Relaxed crystal structures

SnOS (R-3m), relaxed in r2SCAN+rVV10:
{"group": "R-3m", "cell": {"a": 3.663, "c": 26.372}, "sites": [["Sn", "6c", 0, 0, 0.112], ["O", "6c", 0, 0, 0.1928], ["S", "6c", 0, 0, 0.391]]}

SnOS (P21/c), relaxed in r2SCAN+rVV10:
{"group": "P2_1/c", "cell": {"a": 8.747, "b": 3.983, "c": 6.337, "beta": 104.37}, "sites": [["Sn", "4e", 0.1686, -0.0451, 0.9171], ["O", "4e", 0.056, 0.667, 0.6604], ["S", "4e", 0.3277, 0.4431, 0.1212]]}

SnOS (P-1), relaxed in r2SCAN+rVV10:
{"group": "P-1", "cell": {"a": 7.457, "b": 7.503, "c": 8.959, "alpha": 100.92, "beta": 90.58, "gamma": 118.74}, "sites": [["Sn", "2i", 0.9409, 0.1269, 0.1571], ["Sn", "2i", 0.9247, 0.5871, 0.1631], ["Sn", "2i", 0.4589, 0.6833, 0.1838], ["Sn", "2i", 0.4533, 0.1565, 0.1587], ["O", "2i", 0.6191, 0.4139, 0.0491], ["O", "2i", 0.1628, 0.0576, 0.0664], ["O", "2i", 1.0071, 0.3637, 0.0516], ["O", "2i", 0.5933, -0.03, 0.1022], ["S", "2i", 0.8006, 0.3506, 0.3421], ["S", "2i", 0.2713, 0.8507, 0.3143], ["S", "2i", 0.3255, 0.3977, 0.3242], ["S", "2i", 0.8189, 0.8453, 0.3086]]}

SnOS (P-1), relaxed in r2SCAN+rVV10:
{"group": "P-1", "cell": {"a": 7.248, "b": 7.409, "c": 26.696, "alpha": 87.3, "beta": 91.09, "gamma": 118.27}, "sites": [["Sn", "2i", 0.8921, 0.0466, 0.0486], ["Sn", "2i", 0.8981, 0.5559, 0.0489], ["Sn", "2i", 0.436, 0.6502, 0.0644], ["Sn", "2i", 0.4423, 0.1503, 0.0605], ["Sn", "2i", 0.2341, 0.7668, 0.163], ["Sn", "2i", 0.2263, 0.2326, 0.161], ["Sn", "2i", 0.7544, 0.3318, 0.1741], ["Sn", "2i", 0.7611, 0.8094, 0.177], ["Sn", "2i", 0.252, 0.2688, 0.3892], ["Sn", "2i", 0.7518, 0.2683, 0.3897], ["Sn", "2i", 0.2522, 0.7694, 0.389], ["Sn", "2i", 0.7521, 0.7692, 0.3887], ["O", "2i", 0.6137, 0.379, 0.01], ["O", "2i", 0.1549, 0.0198, 0.0293], ["O", "2i", 0.9889, 0.3372, 0.0227], ["O", "2i", 0.5749, 0.9669, 0.0473], ["O", "2i", 0.7255, 0.3155, 0.0995], ["O", "2i", 0.1729, 0.6648, 0.0859], ["O", "2i", 0.3422, 0.3587, 0.0905], ["O", "2i", 0.7539, 0.7307, 0.0601], ["O", "2i", 0.9363, 0.0669, 0.1257], ["O", "2i", 0.4896, 0.7263, 0.1377], ["O", "2i", 0.3399, 0.0477, 0.1315], ["O", "2i", 0.9065, 0.6514, 0.1498], ["S", "2i", 0.0926, 0.9515, 0.2286], ["S", "2i", 0.5389, 0.437, 0.2197], ["S", "2i", 0.5967, -0.0102, 0.222], ["S", "2i", 0.0989, 0.4344, 0.2123], ["S", "2i", 0.4205, 0.1122, 0.3352], ["S", "2i", 0.9208, 0.1138, 0.3348], ["S", "2i", 0.4197, 0.613, 0.3342], ["S", "2i", 0.9184, 0.6093, 0.3344], ["S", "2i", 0.0831, 0.9245, 0.4435], ["S", "2i", 0.5843, 0.9246, 0.4437], ["S", "2i", 0.0856, 0.4273, 0.4436], ["S", "2i", 0.5843, 0.4274, 0.4435]]}

SnOS (P-3), relaxed in r2SCAN+rVV10:
{"group": "P-3", "cell": {"a": 6.36, "c": 37.867}, "sites": [["Sn", "1a", 0, 0, 0], ["Sn", "3e", 0.5, 0, 0], ["O", "2d", "1/3", "2/3", 0.9738], ["O", "6g", 0.1666, 0.3333, 0.0262], ["Sn", "2c", 0, 0, 0.1186], ["Sn", "6g", 0.5004, 0.0001, 0.1189], ["O", "2d", "1/3", "2/3", 0.8547], ["O", "6g", 0.1652, 0.3329, 0.145], ["O", "2d", "1/3", "2/3", 0.0927], ["O", "6g", 0.8333, 0.6661, 0.0926], ["Sn", "2c", 0, 0, 0.2643], ["Sn", "2d", "1/3", "2/3", 0.2643], ["Sn", "2d", "1/3", "2/3", 0.7354], ["S", "6g", 0.3322, -0.001, 0.303], ["S", "6g", 0.6665, 0.0018, 0.2258], ["Sn", "2c", 0, 0, 0.4214], ["Sn", "2d", "1/3", "2/3", 0.4214], ["Sn", "2d", "1/3", "2/3", 0.5786], ["S", "6g", 0.3333, -0.0001, 0.46], ["S", "6g", 0.6667, 0.0001, 0.3828]]}

SnOS (P2/m), relaxed in r2SCAN+rVV10:
{"group": "P2/m", "cell": {"a": 6.533, "b": 3.436, "c": 55.725, "beta": 89.44}, "sites": [["Sn", "1a", 0, 0, 0], ["Sn", "1e", 0.5, 0.5, 0], ["O", "2m", 0.3079, 0, 1], ["O", "2n", -0.0014, 0.5, 0.0226], ["Sn", "2n", -0.0053, 0.5, 0.0588], ["Sn", "2m", 0.4951, 0, 0.0587], ["O", "2m", 0.187, 0, 0.0589], ["O", "2m", 0.8031, 0, 0.0586], ["O", "2n", 0.4965, 0.5, 0.0361], ["O", "2n", 0.4944, 0.5, 0.0812], ["Sn", "2m", -0.0067, 0, 0.1176], ["Sn", "2n", 0.4885, 0.5, 0.1173], ["O", "2m", 0.3028, 0, 0.1168], ["O", "2m", 0.684, 0, 0.117], ["O", "2n", 0.9911, 0.5, 0.095], ["O", "2n", 0.0281, 0.5, 0.1398], ["O", "2n", 0.4656, 0.5, 0.1545], ["Sn", "2m", 0.5087, 0, 0.1764], ["Sn", "2n", 0.9486, 0.5, 0.1751], ["O", "2m", 0.8011, 0, 0.1635], ["S", "2n", 0.6497, 0.5, 0.2055], ["S", "2m", 0.1666, 0, 0.1962], ["Sn", "2m", 0.4963, 0, 0.2835], ["Sn", "2n", -0.0034, 0.5, 0.284], ["S", "2n", 0.3278, 0.5, 0.257], ["S", "2m", 0.8321, 0, 0.2572], ["S", "2n", 0.6617, 0.5, 0.3103], ["S", "2m", 0.1644, 0, 0.3105], ["Sn", "2m", 0.4982, 0, 0.3919], ["Sn", "2n", -0.0017, 0.5, 0.3919], ["S", "2n", 0.3318, 0.5, 0.3652], ["S", "2m", 0.8316, 0, 0.3652], ["S", "2n", 0.6649, 0.5, 0.4185], ["S", "2m", 0.1647, 0, 0.4185], ["Sn", "1g", 0.5, 0, 0.5], ["Sn", "1f", 0, 0.5, 0.5], ["S", "2n", 0.3335, 0.5, 0.4733], ["S", "2m", 0.8335, 0, 0.4733]]}

SnOS (Pca21), relaxed in r2SCAN+rVV10:
{"group": "Pca2_1", "cell": {"a": 5.135, "b": 7.905, "c": 5.631}, "sites": [["Sn", "4a", 0.8885, 0.8378, 0.25], ["O", "4a", 0.0882, 0.0444, 0.4283], ["S", "4a", 0.9812, 0.6549, 0.5689]]}

SnOS (Pnma), relaxed in r2SCAN+rVV10:
{"group": "Pnma", "cell": {"a": 5.693, "b": 3.951, "c": 9.99}, "sites": [["Sn", "4c", 0.0874, 0.25, 0.1229], ["O", "4c", 0.9975, 0.25, 0.9217], ["S", "4c", 0.5103, 0.25, 0.1399]]}

SnOS (Pm), relaxed in r2SCAN+rVV10:
{"group": "Pm", "cell": {"a": 6.744, "b": 3.549, "c": 9.033, "beta": 95.47}, "sites": [["Sn", "1a", 0.538, 0, 0.179], ["Sn", "1b", 0.9591, 0.5, 0.1589], ["O", "1b", 0.5004, 0.5, 0.0518], ["O", "1a", 0.8099, 0, 0.0923], ["S", "1b", 0.706, 0.5, 0.3563], ["S", "1a", 0.2023, 0, 0.2766], ["Sn", "1a", 0.9906, 0, 0.8069], ["Sn", "1b", 0.4166, 0.5, 0.8279], ["O", "1b", 0.9839, 0.5, 0.9343], ["O", "1a", 0.2839, 0, 0.8952], ["S", "1b", 0.1159, 0.5, 0.6303], ["S", "1a", 0.6291, 0, 0.7101]]}

SnOS (C2/c), relaxed in r2SCAN+rVV10:
{"group": "C2/c", "cell": {"a": 20.989, "b": 6.552, "c": 6.795, "beta": 105.39}, "sites": [["Sn", "4a", 0, 0, 0], ["Sn", "4e", 0, 0.4998, 0.25], ["Sn", "8f", 0.1513, 0.3409, 0.1205], ["O", "4e", 0, 0.1977, 0.25], ["O", "4e", 0, 0.8022, 0.25], ["O", "8f", 0.0641, 0.4947, 0.0505], ["S", "8f", 0.1228, 0.0081, 0.6104], ["S", "8f", 0.2169, 0.4721, 0.9072]]}

SnOS (I4/m), relaxed in r2SCAN+rVV10:
{"group": "I4/m", "cell": {"a": 11.04, "c": 3.435}, "sites": [["Sn", "8h", 0.3623, 0.161, 0], ["O", "8h", 0.5485, 0.1408, 0], ["S", "8h", 0.1306, 0.1707, 0]]}
